Relaxed structures from a DFT study of one Ti atom on free-standing monolayer 1H-WS2 with O in place of one S of the upper face

They can include metastable forms and reference structures, such as a clean host or a free molecule. Learned potentials proposed many of the starting structures, and made any amorphous part.

A slab (OS53TiW27, net moment 2 μB), relaxed in r2SCAN+rVV10:
82
Lattice="14.2655 8.2362 0 -14.2655 8.2362 0 0 0 17" pbc="T T F"
S 0.017 15.794 5.891
Ti 0.018 0.884 7.289
S -1.567 2.704 7.94
S 1.604 2.704 7.94
S -1.549 13.774 7.938
S 1.586 13.774 7.937
S -4.748 2.745 7.972
S -9.496 5.502 7.965
S -6.325 5.499 7.976
S -3.154 5.486 7.972
S 0.018 5.481 7.966
S 3.19 5.486 7.972
S 6.361 5.499 7.976
S -11.111 8.249 7.961
S -7.917 8.246 7.976
S -4.735 8.246 7.976
S -1.566 8.243 7.971
S 1.603 8.243 7.971
S 4.771 8.246 7.976
S 7.954 8.246 7.976
S 11.147 8.249 7.961
S -9.481 10.981 7.972
S -6.318 10.989 7.976
S -3.141 11.004 7.968
S 0.018 11.001 7.962
S 3.177 11.004 7.968
S 6.355 10.989 7.976
S -4.733 13.738 7.965
W 0.018 14.827 9.411
W -3.153 3.641 9.528
W 0.018 3.637 9.529
W 3.189 3.641 9.528
W -6.323 3.667 9.538
W -11.096 6.431 9.514
W -7.914 6.415 9.537
W -4.734 6.409 9.536
W -1.565 6.401 9.528
W 1.601 6.401 9.528
W 4.771 6.409 9.536
W 7.95 6.415 9.537
W 11.132 6.431 9.514
W -12.708 9.085 9.542
W 12.745 9.085 9.542
W -9.51 9.157 9.538
W -6.324 9.158 9.538
W -3.146 9.169 9.534
W 0.018 9.166 9.53
W 3.182 9.169 9.534
W 6.361 9.158 9.538
W 9.546 9.157 9.538
W -7.906 11.903 9.538
W -4.728 11.911 9.532
W -1.55 11.938 9.521
W 1.587 11.938 9.521
W 4.764 11.911 9.532
O 0.018 0.019 10.612
S -1.487 13.828 11.043
S 1.523 13.828 11.043
S -1.536 2.71 11.093
S 1.572 2.71 11.093
S -4.727 2.751 11.099
S 4.763 2.75 11.099
S -9.515 5.505 11.089
S -6.324 5.499 11.099
S -3.146 5.474 11.091
S 0.018 5.473 11.085
S 3.183 5.474 11.092
S 6.36 5.499 11.1
S -11.108 8.223 11.11
S -7.916 8.245 11.1
S -4.73 8.246 11.097
S -1.563 8.241 11.091
S 1.6 8.241 11.091
S 4.767 8.246 11.097
S 7.952 8.245 11.1
S 11.144 8.223 11.11
S -6.314 10.992 11.098
S -3.13 11.014 11.091
S 0.018 11.014 11.086
S 3.167 11.014 11.091
S 6.351 10.992 11.098
S -4.714 13.742 11.089
